Relaxed crystal structures

Ca3Ga (Pm-3m), relaxed in r2SCAN:
{"group": "Pm-3m", "cell": {"a": 4.963}, "sites": [["Ga", "1a", 0, 0, 0], ["Ca", "3c", 0, 0.5, 0.5]]}

Ca3Ga (Pnma), relaxed in r2SCAN:
{"group": "Pnma", "cell": {"a": 8.441, "b": 9.684, "c": 6.54}, "sites": [["Ca", "4c", 0.0355, 0.25, 0.8815], ["Ca", "8d", 0.1688, 0.0631, 0.3515], ["Ga", "4c", 0.8752, 0.25, 0.4501]]}

Ca5Ga2 (C2/c), relaxed in r2SCAN:
{"group": "C2/c", "cell": {"a": 17.053, "b": 6.754, "c": 8.051, "beta": 98.85}, "sites": [["Ca", "8f", 0.0872, 0.1221, 0.4217], ["Ca", "8f", 0.2183, 0.5802, 0.3236], ["Ca", "4e", 0, 0.5819, 0.25], ["Ga", "8f", 0.1101, 0.2898, 0.0792]]}

Ca3Ga (Cmcm), relaxed in r2SCAN:
{"group": "Cmcm", "cell": {"a": 4.085, "b": 13.328, "c": 9.908}, "sites": [["Ca", "4c", 0, 0.4308, 0.25], ["Ca", "8f", 0, 0.1456, 0.0633], ["Ga", "4c", 0, 0.7578, 0.25]]}

Ca4Ga (Pbcm), relaxed in r2SCAN:
{"group": "Pbcm", "cell": {"a": 6.781, "b": 8.08, "c": 13.229}, "sites": [["Ca", "4c", 0.6008, 0.25, 0], ["Ca", "8e", 0.09, 0.1075, 0.1181], ["Ca", "4d", 0.6128, 0.9669, 0.25], ["Ga", "4d", 0.2035, 0.8111, 0.25]]}
